Relaxed point defects in BiNbO4 (Pnna)

Each is one defect in a periodic cell, named by the atoms that it adds and removes. Nearby atoms may have rearranged, and its site needn't be the most stable one. Unless it was free, the lattice is the bulk crystal's, which may come from another functional.

One interstitial C atom (Bi16CNb16O64), loosely relaxed in r2SCAN:
97
Lattice="11.4203 0 0 5.7101 0 -10.0313 0 11.728 0" pbc="T T T"
O 12.213 8.08 -10
O 7.465 3.289 -9.77
O 9.048 1.14 -9.663
O 14.729 1.138 -9.62
O 16.681 3.439 -9.634
O 10.987 10.562 -9.632
O 16.647 10.559 -9.646
Bi 7.126 11.712 -8.985
C 6.398 3.639 -8.941
Bi 12.815 11.69 -8.891
Nb 10.542 8.796 -8.778
Nb 16.215 8.807 -8.784
Nb 9.458 2.859 -8.718
Nb 14.877 2.882 -8.689
Bi 7.08 5.918 -8.588
Bi 12.846 5.898 -8.643
O 9.002 4.659 -7.957
O 14.804 4.757 -7.976
O 10.953 7.018 -7.948
O 5.201 7.074 -7.893
O 10.741 2.184 -7.552
O 6.498 9.498 -7.569
O 15.004 9.508 -7.556
O 4.848 2.24 -7.456
O 13.494 2.222 -7.483
O 9.363 9.519 -7.505
O 12.182 9.516 -7.53
O 7.985 2.11 -7.406
O 11.887 4.684 -7.136
O 13.769 7.054 -7.123
O 8.177 7.076 -7.023
O 6.291 5.049 -6.686
Nb 6.492 3.029 -6.624
Bi 9.975 5.852 -6.43
Bi 4.242 5.917 -6.336
Nb 7.704 8.825 -6.28
Nb 13.382 8.81 -6.258
Bi 4.334 0.085 -6.184
Bi 9.989 0.002 -6.124
Nb 12.234 2.962 -6.148
O 6.199 1.2 -5.557
O 11.907 1.157 -5.402
O 8.133 10.594 -5.426
O 13.835 10.568 -5.444
O 4.979 3.6 -5.061
O 7.838 3.641 -5.1
O 3.683 8.125 -5.109
O 10.68 3.607 -5.013
O 13.544 3.67 -5.011
O 6.539 8.122 -4.965
O 9.382 8.129 -4.992
O 12.231 8.091 -4.949
O 9.087 1.147 -4.553
O 3.343 1.18 -4.631
O 5.268 10.6 -4.649
O 10.979 10.571 -4.593
Bi 7.115 0.113 -3.98
Nb 9.174 3.048 -3.915
Bi 12.885 11.667 -3.902
Nb 3.784 2.952 -3.819
Nb 4.846 8.848 -3.807
Bi 7.101 5.931 -3.713
Nb 10.565 8.813 -3.739
Bi 12.822 5.834 -3.537
O 9.053 4.783 -2.976
O 5.247 7.037 -2.977
O 3.328 4.696 -2.904
O 10.977 7.052 -2.824
O 2.07 2.245 -2.61
O 7.72 2.31 -2.59
O 4.931 2.208 -2.499
O 3.646 9.51 -2.534
O 6.474 9.517 -2.512
O 12.249 9.54 -2.546
O 10.512 2.313 -2.42
O 9.378 9.498 -2.431
O 6.178 4.734 -2.124
O 2.431 7.038 -2.112
O 8.09 7.052 -2.134
O 11.925 4.719 -1.91
Nb 12.109 2.767 -1.526
Bi 4.309 5.899 -1.4
Bi 9.906 5.95 -1.365
Nb 6.5 2.957 -1.274
Nb 1.979 8.792 -1.253
Nb 7.666 8.81 -1.264
Bi 9.938 11.683 -1.154
Bi 4.324 11.72 -1.146
O 0.484 1 -0.603
O 6.202 1.155 -0.427
O 2.447 10.538 -0.404
O 8.105 10.528 -0.358
O 4.871 3.615 -0.07
O 7.844 3.624 -0.051
O 9.35 8.031 -0.046
O 0.746 8.12 -0.028
O 3.659 8.122 -0.046

One interstitial C atom (Bi16CNb16O64, charge -2), loosely relaxed in r2SCAN:
97
Lattice="11.4203 0 0 5.7101 0 -10.0313 0 11.728 0" pbc="T T T"
O 13.435 3.603 -10.019
O 6.52 8.119 -9.999
O 7.725 3.614 -9.895
O 10.973 10.547 -9.687
O 14.72 1.137 -9.588
O 16.684 10.573 -9.621
O 9.074 1.141 -9.542
C 10.556 4.521 -9.51
Bi 7.196 0.05 -8.88
Bi 12.828 11.722 -8.937
Nb 15.145 2.942 -8.755
Bi 12.568 5.655 -8.833
Nb 10.554 8.806 -8.785
Nb 16.264 8.81 -8.793
Nb 9.378 3.027 -8.644
Bi 7.192 5.844 -8.551
O 14.701 4.649 -7.925
O 5.249 7.026 -7.947
O 10.908 7.036 -7.939
O 6.484 9.517 -7.554
O 12.188 9.506 -7.582
O 9.34 9.564 -7.577
O 4.922 2.237 -7.499
O 7.752 2.187 -7.505
O 13.458 2.238 -7.537
O 8.765 4.633 -7.451
O 15.056 9.504 -7.53
O 10.627 2.297 -7.397
O 6.09 4.712 -7.093
O 8.138 7.106 -7.101
O 13.797 7.058 -7.106
O 11.945 4.787 -6.926
Bi 4.181 5.897 -6.453
Bi 10.021 5.924 -6.305
Nb 13.404 8.748 -6.322
Nb 7.709 8.862 -6.293
Bi 10.049 0.054 -6.16
Nb 6.589 2.98 -6.236
Nb 12.292 2.954 -6.249
Bi 4.268 0.024 -6.142
O 8.137 10.646 -5.485
O 13.821 10.585 -5.46
O 6.152 1.199 -5.426
O 11.879 1.192 -5.367
O 3.674 8.149 -5.061
O 9.393 8.192 -5.074
O 4.899 3.647 -5.046
O 10.639 3.694 -4.977
O 12.233 8.114 -4.973
O 6.548 8.179 -5.006
O 7.723 3.59 -4.876
O 13.479 3.587 -4.915
O 9.06 1.199 -4.652
O 3.305 1.17 -4.604
O 5.275 10.606 -4.627
O 10.981 10.592 -4.615
Bi 7.154 0.029 -3.922
Bi 12.878 11.703 -3.904
Nb 4.866 8.826 -3.787
Nb 10.576 8.824 -3.76
Nb 9.484 2.923 -3.728
Nb 3.734 2.959 -3.75
Bi 12.822 5.842 -3.644
Bi 7.156 5.862 -3.629
O 10.92 7.001 -2.959
O 5.363 7.087 -3.004
O 3.294 4.691 -2.891
O 9.012 4.656 -2.832
O 5.03 2.177 -2.6
O 7.924 2.084 -2.506
O 10.716 2.22 -2.493
O 3.672 9.495 -2.482
O 9.363 9.509 -2.497
O 12.197 9.53 -2.522
O 6.549 9.552 -2.546
O 2.151 2.21 -2.413
O 2.298 7.085 -2.162
O 6.18 4.681 -2.12
O 11.902 4.713 -2.06
O 8.131 7.021 -2.102
Nb 6.643 2.871 -1.37
Bi 10 5.885 -1.352
Bi 4.252 5.997 -1.376
Nb 7.692 8.796 -1.264
Nb 0.896 2.935 -1.221
Nb 1.985 8.821 -1.25
Bi 10.001 0.008 -1.088
Bi 4.262 0.06 -1.117
O 6.238 1.076 -0.531
O 0.451 1.177 -0.361
O 8.138 10.53 -0.368
O 2.387 10.602 -0.423
O 4.99 3.326 -0.168
O 6.455 8.065 -0.054
O 9.394 8.119 -0.073
O 10.594 3.62 -0.043
O 3.636 8.085 -0.047

One interstitial C atom (Bi16CNb16O64, charge -4), loosely relaxed in r2SCAN:
97
Lattice="11.4203 0 0 5.7101 0 -10.0313 0 11.728 0" pbc="T T T"
O 9.431 8.103 -10.015
O 6.55 8.182 -9.952
O 12.241 8.157 -10.027
O 7.47 3.433 -9.876
O 13.393 3.619 -9.887
O 8.997 1.17 -9.738
O 16.607 10.54 -9.748
O 14.758 1.141 -9.552
O 10.977 10.61 -9.629
Bi 7.147 11.727 -8.989
C 9.214 5.148 -8.897
Bi 7.065 5.817 -8.908
Bi 12.817 11.719 -8.89
Nb 15.157 2.945 -8.782
Nb 10.592 8.844 -8.764
Nb 16.243 8.836 -8.796
Nb 9.268 2.98 -8.688
Bi 12.89 5.918 -8.635
O 14.807 4.792 -8.005
O 11.14 7.226 -7.854
O 5.205 7.173 -7.842
O 7.775 1.776 -7.626
O 10.743 2.309 -7.647
O 5.083 2.408 -7.603
O 15.027 9.611 -7.568
O 12.261 9.656 -7.564
O 9.366 9.609 -7.512
O 6.431 9.652 -7.548
O 13.612 2.306 -7.438
O 7.994 7.175 -7.303
O 11.931 4.741 -7.127
O 6.207 4.799 -7.091
O 13.842 7.075 -7.125
O 8.58 3.799 -6.908
Bi 9.771 5.77 -6.79
Nb 6.807 3.026 -6.381
Bi 4.33 5.892 -6.406
Nb 7.677 8.853 -6.381
Nb 12.275 2.974 -6.279
Nb 13.432 8.845 -6.298
Bi 9.937 0.011 -6.183
Bi 4.316 0.052 -6.142
O 6.173 1.227 -5.51
O 11.888 1.163 -5.49
O 8.103 10.635 -5.46
O 13.839 10.606 -5.421
O 4.885 3.671 -5.107
O 3.669 8.17 -5.137
O 6.53 8.195 -5.066
O 9.328 8.175 -5.062
O 10.611 3.554 -5.038
O 12.222 8.215 -5.021
O 13.429 3.697 -4.932
O 3.271 1.214 -4.655
O 8.972 1.214 -4.685
O 7.529 3.532 -4.66
O 5.229 10.634 -4.602
O 10.918 10.614 -4.596
Bi 7.087 0.102 -3.956
Bi 12.827 0.038 -3.935
Nb 9.379 2.942 -3.767
Nb 3.79 2.959 -3.785
Nb 4.899 8.722 -3.794
Nb 10.556 8.78 -3.818
Bi 7.145 5.816 -3.676
Bi 12.997 5.809 -3.552
O 5.269 6.983 -3.133
O 11.004 7.028 -2.953
O 9.075 4.722 -2.935
O 3.329 4.604 -2.759
O 5.044 2.116 -2.671
O 10.645 2.155 -2.571
O 6.529 9.479 -2.569
O 12.271 9.457 -2.559
O 2.11 2.189 -2.509
O 3.669 9.356 -2.504
O 9.412 9.473 -2.458
O 7.896 2.14 -2.376
O 6.305 4.628 -2.155
O 11.882 4.66 -2.161
O 8.103 7.004 -2.107
O 2.378 6.872 -1.84
Bi 10.028 5.879 -1.416
Nb 0.804 2.841 -1.339
Nb 2.034 8.789 -1.276
Nb 7.724 8.792 -1.294
Bi 9.893 0.019 -1.166
Bi 4.323 0.056 -1.162
Nb 6.565 2.938 -1.213
Bi 4.3 5.736 -1.001
O 0.393 1.072 -0.525
O 6.197 1.09 -0.465
O 2.477 10.531 -0.47
O 8.075 10.557 -0.39
O 4.823 3.445 -0.275
O 10.466 3.59 -0.199
O 9.353 8.055 -0.026

One interstitial C atom (Bi16CNb16O64, charge -3, atomic moments summing to 0.8 μB), loosely relaxed in r2SCAN:
97
Lattice="11.4203 0 0 5.7101 0 -10.0313 0 11.728 0" pbc="T T T"
O 13.451 3.605 -10.02
O 6.511 8.109 -10.026
O 7.73 3.591 -9.878
O 10.963 10.556 -9.687
O 14.723 1.139 -9.584
O 16.678 10.575 -9.634
O 9.077 1.129 -9.539
C 10.602 4.466 -9.487
Bi 7.188 0.047 -8.876
Bi 12.813 11.723 -8.949
Nb 15.149 2.942 -8.752
Bi 12.574 5.636 -8.844
Nb 10.559 8.815 -8.783
Nb 16.265 8.807 -8.798
Nb 9.384 2.997 -8.634
Bi 7.243 5.836 -8.629
O 5.241 7.046 -7.951
O 10.898 7.018 -7.959
O 14.719 4.66 -7.934
O 6.498 9.52 -7.584
O 12.195 9.511 -7.586
O 9.352 9.571 -7.563
O 4.935 2.237 -7.504
O 7.772 2.16 -7.483
O 13.468 2.259 -7.529
O 8.775 4.63 -7.476
O 15.058 9.506 -7.534
O 10.638 2.285 -7.39
O 6.107 4.707 -7.109
O 8.135 7.103 -7.124
O 13.798 7.056 -7.102
O 11.955 4.793 -6.906
Bi 4.205 5.906 -6.464
Bi 10.016 5.925 -6.321
Nb 13.409 8.747 -6.322
Nb 7.707 8.852 -6.306
Bi 10.037 0.054 -6.169
Nb 6.593 2.999 -6.242
Nb 12.297 2.961 -6.234
Bi 4.273 0.031 -6.117
O 8.124 10.645 -5.496
O 13.812 10.59 -5.458
O 6.149 1.203 -5.418
O 11.88 1.188 -5.372
O 3.657 8.16 -5.06
O 9.377 8.193 -5.073
O 4.905 3.65 -5.043
O 10.64 3.686 -4.978
O 12.215 8.124 -4.989
O 6.526 8.198 -5.023
O 7.728 3.596 -4.87
O 13.482 3.59 -4.896
O 9.062 1.197 -4.655
O 3.299 1.183 -4.595
O 5.264 10.61 -4.606
O 10.966 10.597 -4.62
Bi 7.141 0.02 -3.927
Bi 12.877 11.71 -3.901
Nb 4.856 8.796 -3.766
Nb 10.571 8.826 -3.763
Nb 9.475 2.922 -3.728
Nb 3.746 2.981 -3.727
Bi 12.848 5.835 -3.643
Bi 7.111 5.858 -3.608
O 10.913 7.006 -2.964
O 5.322 7.076 -2.998
O 3.3 4.701 -2.869
O 9.019 4.659 -2.834
O 5.03 2.154 -2.597
O 7.954 2.058 -2.498
O 10.731 2.234 -2.5
O 3.668 9.538 -2.472
O 6.544 9.54 -2.548
O 9.357 9.51 -2.499
O 12.171 9.567 -2.529
O 2.158 2.215 -2.402
O 2.292 7.163 -2.24
O 6.185 4.623 -2.148
O 8.111 7.007 -2.085
O 11.927 4.736 -2.034
Nb 6.66 2.866 -1.377
Bi 9.998 5.892 -1.351
Nb 1.977 8.835 -1.275
Nb 7.691 8.794 -1.262
Nb 0.893 2.936 -1.218
Bi 4.17 5.989 -1.2
Bi 9.993 0.012 -1.094
Bi 4.255 0.051 -1.137
O 6.257 1.035 -0.574
O 0.445 1.178 -0.363
O 8.139 10.53 -0.363
O 2.371 10.618 -0.428
O 5.034 3.266 -0.136
O 9.393 8.116 -0.081
O 10.594 3.617 -0.05
O 3.621 8.118 -0.045
O 6.459 8.096 -0.035

One interstitial C atom (Bi16CNb16O64, charge -1, atomic moments summing to 0.7 μB), loosely relaxed in r2SCAN:
97
Lattice="11.4203 0 0 5.7101 0 -10.0313 0 11.728 0" pbc="T T T"
O 7.789 3.646 -9.951
O 6.524 8.106 -10.009
O 10.989 10.561 -9.694
O 14.737 1.151 -9.606
O 16.69 10.57 -9.643
O 9.054 1.132 -9.543
C 10.595 4.483 -9.45
Bi 7.175 0.024 -8.885
Bi 12.846 0.001 -8.945
Nb 15.148 2.952 -8.766
Bi 12.642 5.766 -8.803
Nb 10.553 8.822 -8.798
Nb 16.259 8.812 -8.797
Nb 9.328 2.975 -8.608
Bi 7.157 5.855 -8.541
O 14.701 4.686 -7.965
O 5.245 7.041 -7.931
O 10.924 7.056 -7.948
O 13.452 2.257 -7.564
O 6.481 9.52 -7.56
O 12.184 9.528 -7.583
O 9.332 9.553 -7.592
O 4.893 2.249 -7.48
O 7.707 2.204 -7.532
O 8.74 4.628 -7.46
O 15.049 9.518 -7.545
O 10.614 2.283 -7.413
O 6.067 4.722 -7.081
O 8.14 7.109 -7.115
O 13.78 7.069 -7.136
O 11.927 4.782 -6.992
Bi 4.171 5.9 -6.449
Nb 12.3 2.966 -6.265
Bi 10.015 5.92 -6.336
Nb 7.693 8.849 -6.291
Nb 13.397 8.775 -6.326
Bi 4.27 0.034 -6.151
Bi 10.058 0.032 -6.166
Nb 6.564 2.99 -6.22
O 8.138 10.639 -5.501
O 13.822 10.598 -5.468
O 6.153 1.201 -5.422
O 11.89 1.202 -5.388
O 3.666 8.151 -5.076
O 9.38 8.196 -5.071
O 13.488 3.615 -4.95
O 4.904 3.651 -5.036
O 10.647 3.709 -5.008
O 12.227 8.131 -4.99
O 6.531 8.154 -5.008
O 7.722 3.595 -4.884
O 9.06 1.203 -4.677
O 3.317 1.181 -4.607
O 5.277 10.602 -4.639
O 10.98 10.603 -4.602
Bi 7.167 0.018 -3.938
Bi 12.878 11.719 -3.908
Nb 9.5 2.926 -3.759
Nb 4.852 8.841 -3.8
Nb 10.574 8.821 -3.768
Nb 3.731 2.958 -3.744
Bi 12.83 5.848 -3.656
Bi 7.149 5.852 -3.629
O 10.938 7.012 -2.954
O 5.314 7.071 -2.982
O 3.297 4.713 -2.92
O 9.012 4.657 -2.858
O 5.007 2.22 -2.554
O 6.542 9.526 -2.561
O 7.923 2.084 -2.534
O 2.135 2.229 -2.454
O 10.714 2.231 -2.511
O 3.666 9.514 -2.506
O 9.373 9.508 -2.493
O 12.208 9.529 -2.527
O 2.351 7.082 -2.174
O 6.18 4.675 -2.113
O 11.902 4.711 -2.081
O 8.13 7.018 -2.109
Nb 6.684 2.874 -1.382
Bi 10.002 5.885 -1.369
Bi 4.238 6.025 -1.426
Nb 1.983 8.827 -1.252
Nb 7.702 8.802 -1.276
Nb 0.904 2.944 -1.224
Bi 10.008 0.01 -1.111
Bi 4.267 0.066 -1.112
O 6.232 1.12 -0.509
O 0.471 1.179 -0.384
O 8.139 10.549 -0.397
O 2.404 10.584 -0.412
O 5.01 3.367 -0.103
O 3.669 8.087 -0.087
O 9.393 8.108 -0.072
O 7.758 3.615 -0.018
O 10.633 3.621 -0.034
O 6.486 8.071 -0.039

One interstitial C atom (Bi16CNb16O64, charge +1, atomic moments summing to 0.8 μB), loosely relaxed in r2SCAN:
97
Lattice="11.4203 0 0 5.7101 0 -10.0313 0 11.728 0" pbc="T T T"
C 10.539 0.352 -9.991
O 7.778 3.492 -9.969
O 9.353 8.158 -10.002
O 13.401 3.588 -9.938
O 14.773 1.17 -9.618
O 16.684 10.561 -9.641
O 9.476 1.002 -9.386
O 10.926 10.94 -9.318
Bi 7.158 11.559 -8.969
Nb 15.149 2.935 -8.774
Nb 16.241 8.799 -8.783
Nb 9.404 2.994 -8.706
Nb 10.559 8.829 -8.75
Bi 13.068 11.593 -8.723
Bi 12.876 5.843 -8.626
Bi 7.134 5.898 -8.63
O 14.734 4.747 -7.974
O 9.05 4.773 -7.935
O 5.282 7.054 -7.919
O 10.956 7.119 -7.911
O 6.537 9.525 -7.602
O 12.279 9.546 -7.599
O 7.794 2.224 -7.536
O 4.913 2.287 -7.467
O 13.5 2.255 -7.507
O 9.377 9.56 -7.466
O 15.067 9.576 -7.532
O 10.616 2.466 -7.377
O 8.147 7.076 -7.164
O 13.86 7.073 -7.169
O 6.202 4.721 -7.082
O 11.919 4.799 -7.038
Bi 4.294 5.874 -6.408
Bi 9.999 5.939 -6.38
Nb 6.588 2.918 -6.255
Nb 12.295 2.946 -6.254
Nb 7.702 8.827 -6.281
Nb 13.412 8.795 -6.26
Bi 4.288 0.02 -6.137
Bi 9.916 0.016 -6.131
O 11.853 1.191 -5.471
O 6.149 1.172 -5.388
O 8.074 10.565 -5.414
O 13.82 10.568 -5.408
O 6.486 8.013 -5.082
O 3.644 8.076 -5.095
O 12.173 8.075 -5.07
O 4.948 3.675 -5.008
O 13.491 3.722 -4.963
O 9.339 8.095 -5.048
O 7.766 3.595 -4.937
O 10.664 3.667 -4.896
O 3.269 1.232 -4.674
O 10.92 10.55 -4.656
O 5.227 10.516 -4.647
O 9.006 1.162 -4.539
Bi 12.785 0.017 -3.902
Nb 3.699 2.983 -3.803
Nb 4.906 8.704 -3.848
Nb 10.557 8.788 -3.78
Bi 7.085 11.719 -3.811
Nb 9.43 2.922 -3.729
Bi 7.174 5.804 -3.606
Bi 12.851 5.81 -3.613
O 5.27 6.935 -2.974
O 3.308 4.695 -2.861
O 10.941 6.999 -2.948
O 8.979 4.642 -2.806
O 6.602 9.417 -2.681
O 1.998 2.27 -2.591
O 12.274 9.459 -2.626
O 4.837 2.184 -2.467
O 3.756 9.342 -2.482
O 9.405 9.47 -2.463
O 7.681 2.114 -2.394
O 10.572 2.192 -2.401
O 6.161 4.628 -2.096
O 11.879 4.696 -2.066
O 2.42 6.983 -2.057
Bi 4.074 11.668 -2.083
O 8.076 6.981 -2.029
Bi 4.289 5.882 -1.377
Bi 10.012 5.866 -1.365
Nb 0.853 2.896 -1.253
Nb 1.978 8.765 -1.274
Nb 7.715 8.812 -1.298
Bi 10.008 0.043 -1.159
Nb 6.494 2.923 -1.194
O 2.406 10.532 -0.505
O 8.074 10.615 -0.458
O 0.51 1.105 -0.434
O 5.994 1.145 -0.053
O 4.843 3.633 -0.031
O 10.617 3.628 -0.019
O 0.762 8.089 -0.015
O 9.322 8.115 -0.002
O 6.421 8.318 -0.021

One interstitial C atom (Bi16CNb16O64, charge +3, atomic moments summing to 0.9 μB), loosely relaxed in r2SCAN:
97
Lattice="11.4203 0 0 5.7101 0 -10.0313 0 11.728 0" pbc="T T T"
O 6.528 8.236 -10.016
O 13.481 3.59 -9.94
O 9.181 7.967 -9.77
O 8.95 1.265 -9.72
O 7.359 3.585 -9.75
O 16.589 3.6 -9.731
O 14.717 1.159 -9.592
O 10.896 10.582 -9.589
O 16.637 10.589 -9.625
C 6.242 3.829 -9.088
Bi 7.14 0.042 -8.977
Bi 7.481 6.479 -8.968
Bi 12.75 11.67 -8.883
Nb 16.255 8.831 -8.802
Nb 9.446 2.943 -8.688
Nb 10.536 8.811 -8.715
Bi 12.856 5.846 -8.639
Nb 14.804 2.8 -8.537
O 5.391 7.019 -8.052
O 9.128 4.765 -8.035
O 6.275 4.341 -7.906
O 14.762 4.72 -7.944
O 11.041 7.084 -7.85
O 10.707 2.23 -7.558
O 12.255 9.522 -7.571
O 7.896 2.157 -7.465
O 6.524 9.518 -7.523
O 4.899 2.153 -7.448
O 13.466 2.175 -7.399
O 9.407 9.505 -7.379
O 15.117 9.451 -7.444
O 11.906 4.709 -7.106
O 13.878 7.024 -7.12
O 8.139 7.074 -7.068
Bi 4.292 6.017 -6.504
Bi 10.006 5.864 -6.402
Nb 6.486 2.726 -6.307
Nb 13.381 8.786 -6.252
Nb 7.693 8.85 -6.229
Bi 9.96 0.012 -6.099
Nb 12.154 3.006 -6.077
Bi 4.275 11.637 -6.144
O 6.233 1.08 -5.412
O 11.85 1.141 -5.422
O 13.849 10.527 -5.407
O 8.122 10.54 -5.309
O 4.994 3.703 -5.165
O 7.708 3.694 -5.099
O 10.61 3.606 -5.027
O 13.51 3.686 -4.963
O 3.636 8.041 -5.013
O 6.471 8.084 -4.992
O 12.192 8.082 -5.003
O 9.307 8.037 -4.948
O 3.327 1.188 -4.673
O 8.997 1.147 -4.556
O 10.973 10.544 -4.623
O 5.242 10.564 -4.548
Nb 3.795 2.964 -3.874
Nb 9.134 2.998 -3.865
Bi 12.855 11.721 -3.93
Nb 4.869 8.752 -3.78
Nb 10.513 8.806 -3.755
Bi 7.123 11.649 -3.783
Bi 7.152 5.928 -3.663
Bi 12.894 5.88 -3.543
O 9.057 4.772 -2.973
O 3.384 4.7 -2.925
O 5.303 7.028 -2.905
O 11.009 7.082 -2.833
O 2.144 2.242 -2.584
O 4.987 2.248 -2.596
O 10.611 2.275 -2.577
O 6.556 9.511 -2.575
O 12.251 9.534 -2.581
O 7.792 2.288 -2.496
O 3.727 9.418 -2.394
O 9.382 9.538 -2.438
O 6.238 4.726 -2.091
O 8.122 7.058 -2.099
O 11.935 4.707 -1.985
O 2.421 7.013 -1.982
Nb 12.116 2.776 -1.599
Bi 4.387 5.797 -1.381
Bi 9.939 5.957 -1.394
Nb 2.043 8.88 -1.363
Nb 6.516 2.94 -1.229
Nb 7.659 8.797 -1.23
Bi 4.276 0.072 -1.137
Bi 9.912 11.698 -1.121
O 0.438 1.139 -0.505
O 6.15 1.145 -0.426
O 2.435 10.588 -0.422
O 8.074 10.553 -0.368
O 4.834 3.612 -0.112
O 6.394 8.122 -0.024
O 9.33 8.085 -0.006

One interstitial Co atom (Bi16CoNb16O64, charge +3), loosely relaxed in r2SCAN:
97
Lattice="11.4203 0 0 5.7101 0 -10.0313 0 11.728 0" pbc="T T T"
O 13.423 3.64 -10.012
O 16.324 3.633 -9.985
O 12.224 8.094 -9.999
O 7.574 3.626 -9.889
O 10.947 10.552 -9.652
O 9.04 1.143 -9.607
O 14.655 1.164 -9.642
O 16.716 10.612 -9.544
Bi 12.779 11.719 -8.916
Co 6.198 2.927 -8.784
Nb 9.419 2.928 -8.783
Nb 14.913 2.927 -8.78
Nb 10.531 8.79 -8.785
Nb 16.296 8.79 -8.78
Bi 7.252 11.629 -8.837
Bi 12.78 5.867 -8.65
Bi 7.247 5.955 -8.728
O 9.045 4.716 -7.968
O 5.297 6.974 -8.006
O 14.659 4.698 -7.936
O 10.951 7.035 -7.906
O 7.575 2.227 -7.674
O 4.902 2.22 -7.584
O 13.418 2.225 -7.564
O 12.218 9.499 -7.555
O 6.175 4.419 -7.528
O 6.516 9.432 -7.517
O 9.335 9.481 -7.512
O 15.108 9.453 -7.475
O 10.536 2.253 -7.446
O 11.858 4.689 -7.102
O 13.834 7.01 -7.134
O 8.074 6.962 -7.031
Bi 4.242 5.926 -6.486
Bi 9.977 5.855 -6.384
Nb 13.395 8.785 -6.294
Nb 12.243 2.936 -6.233
Nb 7.718 8.776 -6.23
Bi 4.284 11.638 -6.151
Bi 9.996 0.006 -6.128
Nb 6.536 2.921 -6.087
O 6.233 1.143 -5.428
O 11.882 1.133 -5.45
O 8.136 10.548 -5.392
O 13.867 10.529 -5.424
O 4.962 3.664 -5.106
O 10.653 3.603 -4.977
O 13.478 3.591 -4.986
O 7.857 3.671 -5.05
O 3.671 8.027 -5.044
O 9.391 8.076 -5.04
O 12.245 8.077 -4.991
O 6.538 8.088 -4.933
O 3.335 1.164 -4.651
O 9.042 1.168 -4.573
O 11.001 10.544 -4.647
O 5.285 10.55 -4.612
Bi 7.162 11.652 -3.851
Bi 12.852 11.667 -3.93
Nb 3.722 2.922 -3.803
Nb 4.845 8.772 -3.776
Nb 10.554 8.811 -3.759
Nb 9.43 2.934 -3.728
Bi 12.869 5.936 -3.683
Bi 7.146 5.919 -3.602
O 3.337 4.695 -2.978
O 9.049 4.689 -2.882
O 5.298 7.045 -2.876
O 10.998 7.037 -2.913
O 4.946 2.25 -2.562
O 7.768 2.265 -2.557
O 12.242 9.504 -2.589
O 2.152 2.197 -2.479
O 3.679 9.496 -2.489
O 6.531 9.518 -2.53
O 9.379 9.546 -2.484
O 10.675 2.181 -2.435
O 6.166 4.716 -2.095
O 11.941 4.71 -2.111
O 2.42 7.033 -2.136
O 8.153 7.048 -2.096
Nb 12.241 2.937 -1.447
Bi 4.282 5.85 -1.412
Bi 9.995 5.947 -1.377
Nb 6.539 2.921 -1.301
Nb 2.006 8.809 -1.302
Nb 7.686 8.802 -1.241
Bi 4.27 -0.001 -1.15
Bi 9.96 11.654 -1.042
O 2.374 10.613 -0.493
O 6.154 1.161 -0.445
O 8.134 10.566 -0.385
O 4.834 3.59 -0.087
O 9.402 8.12 -0.051
O 0.462 1.432 -0.009
O 3.629 8.087 -0.022
O 0.81 8.156 -0.005

One interstitial Co atom (Bi16CoNb16O64, charge +1, atomic moments summing to 2 μB), loosely relaxed in r2SCAN:
97
Lattice="11.4203 0 0 5.7101 0 -10.0313 0 11.728 0" pbc="T T T"
O 7.672 3.612 -9.982
O 13.431 3.629 -10.012
O 6.539 8.105 -10.003
O 12.239 8.095 -9.984
O 9.026 1.145 -9.615
O 14.702 1.146 -9.626
O 10.964 10.555 -9.645
O 16.713 10.568 -9.607
Bi 7.189 11.662 -8.889
Bi 12.827 11.708 -8.92
Co 6.066 2.923 -8.787
Nb 9.414 2.927 -8.779
Nb 15.025 2.93 -8.783
Nb 10.545 8.793 -8.785
Nb 16.283 8.79 -8.784
Bi 7.178 5.924 -8.673
Bi 12.82 5.88 -8.646
O 9.025 4.713 -7.959
O 14.702 4.715 -7.954
O 5.288 7.016 -7.945
O 10.96 7.032 -7.912
O 7.678 2.239 -7.579
O 13.429 2.23 -7.563
O 12.22 9.498 -7.555
O 10.574 2.247 -7.473
O 6.518 9.484 -7.531
O 9.348 9.496 -7.517
O 15.089 9.478 -7.509
O 4.835 2.187 -7.417
O 6.121 4.584 -7.283
O 11.867 4.705 -7.107
O 8.096 7.003 -7.076
O 13.834 7.018 -7.123
Bi 4.281 5.867 -6.45
Bi 9.978 5.854 -6.395
Nb 12.271 2.938 -6.261
Nb 7.712 8.794 -6.252
Nb 13.419 8.8 -6.294
Bi 9.998 0.011 -6.138
Nb 6.556 2.925 -6.138
Bi 4.316 11.706 -6.144
O 6.201 1.152 -5.372
O 11.873 1.155 -5.432
O 8.132 10.562 -5.404
O 13.853 10.564 -5.448
O 3.678 8.081 -5.054
O 9.391 8.091 -5.065
O 10.633 3.628 -5.02
O 13.484 3.612 -4.99
O 4.965 3.664 -5.011
O 7.826 3.697 -5.021
O 6.534 8.104 -4.96
O 12.255 8.109 -4.989
O 3.32 1.173 -4.65
O 9.013 1.179 -4.616
O 5.28 10.571 -4.573
O 10.98 10.565 -4.622
Bi 12.861 11.701 -3.928
Nb 3.726 2.923 -3.773
Nb 9.438 2.933 -3.756
Nb 4.85 8.785 -3.768
Nb 10.56 8.8 -3.772
Bi 7.166 11.679 -3.848
Bi 12.87 5.914 -3.686
Bi 7.141 5.887 -3.608
O 10.988 7.016 -2.955
O 3.299 4.679 -2.924
O 9.03 4.686 -2.89
O 5.266 7.023 -2.903
O 7.767 2.246 -2.554
O 2.112 2.157 -2.512
O 4.916 2.217 -2.507
O 10.668 2.179 -2.513
O 3.66 9.48 -2.485
O 6.521 9.484 -2.518
O 9.367 9.486 -2.496
O 12.221 9.488 -2.543
O 11.906 4.696 -2.173
O 6.15 4.695 -2.109
O 2.406 7.016 -2.118
O 8.126 7.011 -2.073
Nb 0.841 2.937 -1.397
Bi 4.275 5.848 -1.398
Bi 10.016 5.883 -1.39
Nb 6.56 2.921 -1.277
Nb 2.001 8.794 -1.281
Nb 7.707 8.791 -1.242
Bi 4.28 0.007 -1.137
Bi 10.011 11.72 -1.082
O 6.167 1.145 -0.435
O 2.401 10.574 -0.448
O 8.141 10.559 -0.401
O 0.415 1.265 -0.249
O 4.867 3.597 -0.057
O 10.549 3.666 -0.119
O 3.656 8.076 -0.029
O 9.395 8.094 -0.037
